Relaxed surfaces of Fe3Ir4 (I4/mmm)

Miller indices refer to the conventional cell with roughly a = 2.7 Å, c = 25.4 Å. A slab's termination, or an adsorbate's site, needn't be the most stable one. Unless it was free, the lattice is the bulk crystal's, which may come from another functional.

A (107) slab (12 Fe and 16 Ir atoms, net moment 12.6 μB), relaxed in r2SCAN with the first 14 atoms held:
28
Lattice="2.7714 0 0 -1.3857 15.5847 0 0 0 21.0657" pbc="T T F"
Ir 0 14.492 9.329
Ir 0 1.278 9.444
Fe 1.386 3.51 9.448
Fe 1.386 12.331 9.381
Ir 0 5.742 9.453
Fe 0 10.273 9.515
Ir 1.386 8.112 9.567
Ir 0 12.767 11.498
Fe 1.386 1.785 11.617
Ir 0 4.017 11.622
Fe 1.386 10.606 11.55
Ir 1.386 15.138 11.613
Ir 1.386 6.387 11.736
Fe 0 8.548 11.684
Fe 1.386 14.112 7.155
Ir 1.386 0.693 7.281
Ir 0 3.006 7.343
Fe 1.386 5.222 7.258
Fe 0 11.97 7.293
Ir 0 7.422 7.381
Ir 1.386 9.793 7.443
Ir 0 11.087 13.623
Ir 0 2.289 13.723
Ir 1.386 13.458 13.684
Fe 1.386 0.073 13.807
Ir 1.386 4.602 13.785
Fe 1.386 8.909 13.772
Fe 0 6.767 13.911

A (107) slab (12 Fe and 16 Ir atoms, net moment 12.9 μB), relaxed in r2SCAN with the first 14 atoms held:
28
Lattice="2.7714 0 0 -1.3857 15.5847 0 0 0 21.0657" pbc="T T F"
Fe 1.386 14.112 5.905
Ir 1.386 0.693 6.031
Fe 1.386 5.222 6.008
Fe 0 11.97 6.043
Ir 0 3.006 6.093
Ir 0 7.422 6.131
Ir 1.386 9.793 6.193
Fe 1.386 12.331 8.131
Ir 0 14.492 8.079
Ir 0 1.278 8.194
Fe 1.386 3.51 8.198
Ir 0 5.742 8.203
Ir 1.386 8.112 8.317
Fe 0 10.273 8.265
Ir 0 12.808 10.214
Ir 0 4.085 10.296
Fe 1.386 10.633 10.332
Fe 1.386 1.807 10.385
Ir 1.386 15.205 10.37
Fe 0 8.575 10.508
Ir 1.386 6.448 10.569
Ir 0 11.11 12.389
Ir 1.386 13.467 12.418
Ir 0 2.297 12.472
Ir 1.386 4.577 12.509
Fe 1.386 0.075 12.57
Fe 1.386 8.926 12.585
Fe 0 6.763 12.72

A (107) slab with O added as an adsorbate (36 Fe, 48 Ir and 1 O atoms, net moment 39.2 μB), relaxed in r2SCAN with the first 42 atoms held:
85
Lattice="8.3143 0 0 -1.3857 15.5847 0 0 0 21.0657" pbc="T T F"
Fe 1.386 14.112 5.905
Fe 4.157 14.112 5.905
Fe 6.929 14.112 5.905
Ir 1.386 0.693 6.031
Ir 4.157 0.693 6.031
Ir 6.929 0.693 6.031
Fe 1.386 5.222 6.008
Fe 4.157 5.222 6.008
Fe 6.929 5.222 6.008
Fe 0 11.97 6.043
Fe 2.771 11.97 6.043
Fe 5.543 11.97 6.043
Ir 0 3.006 6.093
Ir 2.771 3.006 6.093
Ir 5.543 3.006 6.093
Ir 0 7.422 6.131
Ir 2.771 7.422 6.131
Ir 5.543 7.422 6.131
Ir 1.386 9.793 6.193
Ir 4.157 9.793 6.193
Ir 6.929 9.793 6.193
Fe 1.386 12.331 8.131
Fe 4.157 12.331 8.131
Fe 6.929 12.331 8.131
Ir 0 14.492 8.079
Ir 2.771 14.492 8.079
Ir 5.543 14.492 8.079
Ir 0 1.278 8.194
Ir 2.771 1.278 8.194
Ir 5.543 1.278 8.194
Fe 1.386 3.51 8.198
Fe 4.157 3.51 8.198
Fe 6.929 3.51 8.198
Ir 0 5.742 8.203
Ir 2.771 5.742 8.203
Ir 5.543 5.742 8.203
Ir 1.386 8.112 8.317
Ir 4.157 8.112 8.317
Ir 6.929 8.112 8.317
Fe 0 10.273 8.265
Fe 2.771 10.273 8.265
Fe 5.543 10.273 8.265
Ir -0.003 12.824 10.214
Ir 2.773 12.824 10.213
Ir 5.544 12.813 10.212
Ir -0.015 4.081 10.286
Ir 2.789 4.079 10.284
Ir 5.545 4.091 10.309
Fe 4.155 10.633 10.326
Fe 6.931 10.632 10.326
Fe 1.386 1.809 10.383
Fe 4.164 1.809 10.378
Fe 6.924 1.812 10.379
Fe 1.386 10.648 10.355
Ir 1.384 15.215 10.367
Ir 4.158 15.216 10.364
Ir 6.927 15.217 10.364
Ir 1.387 6.409 10.533
Fe 5.543 8.563 10.492
Ir 4.133 6.452 10.57
Ir 6.954 6.453 10.572
Fe 0.029 8.581 10.553
Fe 2.744 8.581 10.554
Ir -0.035 11.168 12.395
Ir 2.807 11.167 12.396
Ir 5.544 11.156 12.384
Ir 1.386 13.498 12.419
Ir 4.163 13.508 12.418
Ir 6.922 13.512 12.418
Ir -0.014 2.302 12.469
Ir 2.791 2.299 12.468
Ir 5.542 2.328 12.468
Ir 1.388 4.528 12.477
Ir 4.136 4.601 12.512
Ir 6.951 4.6 12.512
Fe 1.387 0.096 12.575
Fe 4.159 0.093 12.567
Fe 6.927 0.104 12.568
Fe 4.204 8.962 12.563
Fe 6.882 8.963 12.562
Fe 5.543 6.772 12.701
Fe -0.006 6.779 12.777
Fe 2.779 6.779 12.776
Fe 1.385 9.138 12.761
O 1.387 7.575 13.789

A (107) slab (36 Fe and 48 Ir atoms, net moment 38.5 μB), relaxed in r2SCAN with the first 42 atoms held:
84
Lattice="8.3143 0 0 -1.3857 15.5847 0 0 0 21.0657" pbc="T T F"
Fe 1.386 14.112 5.905
Fe 4.157 14.112 5.905
Fe 6.929 14.112 5.905
Ir 1.386 0.693 6.031
Ir 4.157 0.693 6.031
Ir 6.929 0.693 6.031
Fe 1.386 5.222 6.008
Fe 4.157 5.222 6.008
Fe 6.929 5.222 6.008
Fe 0 11.97 6.043
Fe 2.771 11.97 6.043
Fe 5.543 11.97 6.043
Ir 0 3.006 6.093
Ir 2.771 3.006 6.093
Ir 5.543 3.006 6.093
Ir 0 7.422 6.131
Ir 2.771 7.422 6.131
Ir 5.543 7.422 6.131
Ir 1.386 9.793 6.193
Ir 4.157 9.793 6.193
Ir 6.929 9.793 6.193
Fe 1.386 12.331 8.131
Fe 4.157 12.331 8.131
Fe 6.929 12.331 8.131
Ir 0 14.492 8.079
Ir 2.771 14.492 8.079
Ir 5.543 14.492 8.079
Ir 0 1.278 8.194
Ir 2.771 1.278 8.194
Ir 5.543 1.278 8.194
Fe 1.386 3.51 8.198
Fe 4.157 3.51 8.198
Fe 6.929 3.51 8.198
Ir 0 5.742 8.203
Ir 2.771 5.742 8.203
Ir 5.543 5.742 8.203
Ir 1.386 8.112 8.317
Ir 4.157 8.112 8.317
Ir 6.929 8.112 8.317
Fe 0 10.273 8.265
Fe 2.771 10.273 8.265
Fe 5.543 10.273 8.265
Ir -0.001 12.809 10.216
Ir 2.772 12.809 10.216
Ir 5.543 12.807 10.217
Ir 0.001 4.086 10.302
Ir 2.773 4.086 10.302
Ir 5.544 4.086 10.301
Fe 1.386 10.634 10.332
Fe 4.157 10.633 10.332
Fe 6.929 10.633 10.332
Fe 1.387 1.808 10.383
Fe 4.158 1.807 10.384
Fe 6.929 1.808 10.384
Ir 1.385 15.205 10.369
Ir 4.157 15.206 10.368
Ir 6.929 15.206 10.368
Fe 0.001 8.578 10.509
Fe 2.772 8.578 10.509
Fe 5.543 8.577 10.507
Ir 1.387 6.448 10.567
Ir 4.158 6.449 10.568
Ir 6.93 6.449 10.568
Ir 0 11.113 12.389
Ir 2.772 11.113 12.389
Ir 5.543 11.116 12.389
Ir 1.386 13.474 12.419
Ir 4.157 13.474 12.419
Ir 6.929 13.473 12.42
Ir 0.002 2.305 12.472
Ir 2.772 2.306 12.471
Ir 5.544 2.306 12.472
Ir 1.387 4.588 12.511
Ir 4.158 4.587 12.512
Ir 6.93 4.587 12.511
Fe 1.386 0.08 12.565
Fe 4.158 0.081 12.566
Fe 6.93 0.08 12.566
Fe 1.386 8.929 12.584
Fe 4.158 8.931 12.583
Fe 6.929 8.931 12.583
Fe 0.001 6.77 12.72
Fe 2.772 6.77 12.72
Fe 5.544 6.77 12.719
